Relaxed point defects in CuHg2InSe4 (Cm)

Each is one defect in a periodic cell, named by the atoms that it adds and removes. Nearby atoms may have rearranged, and its site needn't be the most stable one. Unless it was free, the lattice is the bulk crystal's, which may come from another functional.

One interstitial N atom (Cu6Hg12In6NSe24, charge -2, atomic moments summing to 0.8 μB), loosely relaxed in r2SCAN+rVV10:
49
Lattice="4.4582 -6.2945 6.46 4.4582 6.2945 6.46 -11.2025 -6.2945 6.376" pbc="T T T"
In -1.694 -2.134 3.079
Se -1.54 0.022 4.624
Se -1.679 -4.208 4.798
Se 2.389 2.096 5.179
Se 2.323 -2.135 5.339
Hg 0.758 -4.201 5.816
Hg 0.902 0.014 5.844
Se -5.382 -4.215 6.042
Cu -3.036 -4.192 6.997
Se 4.715 -4.2 7.562
Se -2.836 -6.508 7.7
Se -2.842 -1.874 7.686
Se 4.564 -0.005 7.651
Se 4.553 4.187 7.652
N -4.878 -4.189 7.818
Se -7.482 -6.431 8.125
Se 0.523 -4.179 8.496
Se 0.46 0.243 8.462
Hg -8.674 -4.192 8.935
Hg -8.986 -8.388 9.135
In -5.07 -6.015 9.076
In -5.076 -2.367 9.07
Hg -0.763 -6.433 9.33
Hg -0.795 -1.913 9.338
In 2.93 -4.197 9.431
In 2.775 0.014 9.533
Hg -1.69 2.05 9.626
Se -5.15 -8.299 10.836
Se -5.175 -0.094 10.829
Se -5.025 -4.192 11.09
Se 2.926 -2.12 11.093
Hg -2.684 -8.58 11.743
Hg -2.697 0.14 11.731
Se 6.772 0.023 11.812
Se -1.067 -6.407 11.875
Se -1.075 -2.016 11.88
Hg -2.525 -4.221 11.951
Hg 5.36 -2.13 12.346
Cu -6.701 -8.389 12.757
Cu 1.152 -6.262 12.788
Cu -6.75 -4.206 12.814
Cu 1.151 -2.089 12.773
Cu -6.711 -0.011 12.768
Se 1.071 -4.176 13.917
Se -3.032 -8.249 14.58
Se -3.11 -4.198 14.66
Se 4.892 -2.35 14.952
Hg -4.532 -6.294 15.609
In -0.78 -4.195 15.762

One interstitial N atom (Cu6Hg12In6NSe24, atomic moments summing to 0.8 μB), loosely relaxed in r2SCAN+rVV10:
49
Lattice="4.4582 -6.2945 6.46 4.4582 6.2945 6.46 -11.2025 -6.2945 6.376" pbc="T T T"
In -1.722 -2.194 3.018
Se -1.669 -4.358 4.574
Se -1.63 -0.095 4.657
Se -5.489 -4.181 5.323
Se 2.368 -2.166 5.364
Se 2.358 2.075 5.405
Hg 0.756 -4.25 5.606
Hg 0.83 -0.069 5.695
Cu -3.349 -4.278 6.413
Cu -3.323 -0.06 6.447
Cu 4.467 2.239 6.486
Cu 4.407 6.256 6.48
Cu 4.369 -2.104 6.696
Se -3.122 -2.171 7.577
Se -3.218 -6.346 7.668
Se 4.655 -4.307 7.699
Se 4.655 4.243 7.729
Se -7.354 -6.267 8.289
Se 0.463 -4.243 8.311
N 4.253 -0.988 8.257
Se 0.355 0.018 8.342
Hg -8.867 -8.309 9.159
Hg -1.057 -6.334 9.161
Hg -8.923 -4.252 9.204
Hg -1.02 -2.149 9.165
Hg -1.051 2.185 9.208
In -4.978 -2.128 9.377
In 2.666 -0.244 9.429
In -5.075 -6.334 9.498
In 2.762 -4.29 9.486
Se -4.994 -4.17 11.048
Se -5.039 -0.056 11.075
Se -5.068 -8.434 11.16
Se 2.674 -2.253 11.199
Se -1.028 -2.112 11.747
Se -0.973 -6.327 11.753
Se 6.762 -0.067 11.795
Hg -2.54 -4.254 12.027
Hg 5.174 -2.157 11.975
Hg -2.559 -0.005 12.036
Hg -2.602 -8.358 12.131
Cu 1.01 -2.164 13.006
Se -5.886 -6.019 13.797
Se 1.281 -4.271 14.12
Se -2.792 -4.031 14.731
Se 4.926 -2.099 14.729
Se -2.879 -8.477 14.807
Hg -3.952 -6.196 15.671
In -0.536 -4.203 15.96

One interstitial Al atom (AlCu6Hg12In6Se24, charge +3), loosely relaxed in r2SCAN+rVV10:
49
Lattice="4.4582 -6.2945 6.46 4.4582 6.2945 6.46 -11.2025 -6.2945 6.376" pbc="T T T"
In -1.737 -2.101 2.987
Se -1.672 -4.223 4.601
Se -1.672 0.015 4.607
Se 2.43 -2.132 5.221
Se -5.45 -4.148 5.414
Se 2.196 2.178 5.361
Hg 0.626 -3.9 5.795
Hg 0.63 -0.371 5.756
Cu -3.302 -0.007 6.448
Cu -3.292 -4.217 6.455
Cu 4.474 -2.117 6.495
Se 4.601 -4.272 7.54
Se 4.608 0.039 7.527
Se -3.18 -6.304 7.627
Se -3.009 -2.108 7.556
Se 4.638 4.171 7.641
Se -7.367 -6.231 8.266
Se 0.444 0.129 8.317
Se 0.419 -4.299 8.361
Hg -8.734 -8.365 8.984
Hg -9.096 -4.42 9.115
Hg -0.887 -2.06 9.154
Hg -1.212 -6.305 9.324
Hg -1.189 2.121 9.297
In -5.059 -6.304 9.42
In 2.776 -4.214 9.387
In -4.768 -2.095 9.391
In 2.788 0.008 9.379
Se -4.925 -4.2 11.041
Se 2.677 -2.096 11
Se -4.926 0 11.047
Se -5.054 -8.401 11.072
Al -7.716 -2.108 11.314
Se -0.965 -2.089 11.735
Se 6.7 -0.043 11.731
Hg -2.589 -8.399 11.903
Se -1.011 -6.338 11.899
Hg -2.483 -4.171 12.053
Hg -2.48 -0.006 12.052
Hg 4.879 -2.012 12.327
Cu -6.757 -4.14 12.655
Cu -6.754 -0.11 12.683
Cu 1.102 -2.107 12.938
Se 1.288 -4.206 14.073
Se -2.888 -4.207 14.724
Se 4.824 -2.08 14.906
Se -2.888 -8.426 15.376
Hg -4.528 -6.132 15.437
In -0.581 -4.199 15.874

One interstitial Al atom (AlCu6Hg12In6Se24, charge +1), loosely relaxed in r2SCAN+rVV10:
49
Lattice="4.4582 -6.2945 6.46 4.4582 6.2945 6.46 -11.2025 -6.2945 6.376" pbc="T T T"
In -1.667 -2.243 3.045
Se -1.723 -0.015 4.347
Hg 0.638 -0.423 5.181
Se 2.449 -2.174 5.29
Se -5.494 -4.178 5.419
Se 2.392 2.011 5.389
Hg 0.64 -4.062 5.761
Cu -3.188 -0.136 6.23
Cu -3.28 -4.269 6.304
Cu 4.456 6.229 6.487
Al 0.509 2.271 6.808
Se 4.716 0.112 7.433
Se -3.214 -6.379 7.51
Se -3.202 -2.169 7.501
Se 4.597 -4.172 7.604
Se 4.659 4.189 7.682
Se 0.277 0.258 8.042
Se -7.431 -6.131 8.401
Se 0.524 -4.303 8.405
Hg -8.817 -8.337 9.037
In 2.73 -3.086 9.126
Hg -1.198 -2.377 9.088
In 2.695 -0.245 9.1
Hg -1.312 -6.32 9.21
Hg -9.156 -4.013 9.217
In -5.061 -6.297 9.394
In -5.028 -2.105 9.388
Hg -1.492 2.052 9.418
Se -4.961 -8.394 11.019
Se -4.85 -4.18 11.009
Se 2.81 1.824 10.958
Se -4.997 -0.072 11.126
Se -0.793 -1.97 11.608
Se -0.935 -6.307 11.717
Se 6.95 0.264 11.659
Hg 5.088 -1.321 11.817
Se 3.214 -3.038 11.865
Hg -2.347 -4.068 12.05
Hg -2.579 -8.324 12.219
Hg -2.556 -0.069 12.226
Cu -6.596 -4.06 12.707
Cu -6.627 -8.36 12.83
Cu 1.189 -2.281 12.997
Se 1.109 -4.415 14.124
Se -2.893 -4.135 14.673
Se 4.93 -2.195 14.797
Se -2.952 -8.375 14.86
Hg -4.496 -6.201 15.427
In -0.688 -4.268 15.976

One interstitial Al atom (AlCu6Hg12In6Se24, charge +2, atomic moments summing to 0.6 μB), loosely relaxed in r2SCAN+rVV10:
49
Lattice="4.4582 -6.2945 6.46 4.4582 6.2945 6.46 -11.2025 -6.2945 6.376" pbc="T T T"
In -1.691 -2.106 3.053
Se -1.663 -4.24 4.642
Se -1.663 0.027 4.646
Se 2.427 -2.105 5.327
Se 2.266 2.14 5.31
Se -5.458 -4.145 5.423
Hg 0.693 -3.984 5.755
Hg 0.694 -0.233 5.752
Cu -3.304 -4.221 6.467
Cu 4.498 -2.103 6.541
Cu -3.308 0.006 6.468
Se -3.149 -6.314 7.635
Se 4.627 -4.266 7.58
Se -3.016 -2.107 7.572
Se 4.633 0.058 7.58
Se 4.671 4.186 7.734
Se -7.308 -6.305 8.291
Se 0.439 -4.292 8.37
Se 0.444 0.122 8.361
Hg -8.771 -8.383 9.101
Hg -8.982 -4.417 9.055
Hg -0.895 -2.077 9.167
Hg -1.159 -6.333 9.318
Hg -1.15 2.172 9.31
In 2.788 -4.215 9.415
In -4.816 -2.112 9.38
In 2.79 0.002 9.409
In -5.001 -6.322 9.455
Se 2.724 -2.103 11.038
Se -5.028 -8.404 11.116
Se -4.938 -4.201 11.054
Se -4.942 -0.019 11.055
Al -7.55 -2.103 11.213
Se -0.957 -2.091 11.749
Se 6.728 -0.047 11.768
Se -1.004 -6.332 11.89
Hg -2.614 -8.387 12.149
Hg -2.488 -4.173 12.075
Hg -2.488 -0.003 12.061
Hg 4.996 -2.101 12.284
Cu -6.743 -4.109 12.728
Cu -6.742 -0.106 12.741
Cu 1.117 -2.108 12.933
Se 1.313 -4.192 14.094
Se -2.851 -4.178 14.759
Se 4.89 -2.082 14.894
Se -2.887 -8.395 15.134
Hg -4.516 -6.074 15.514
In -0.539 -4.194 15.915
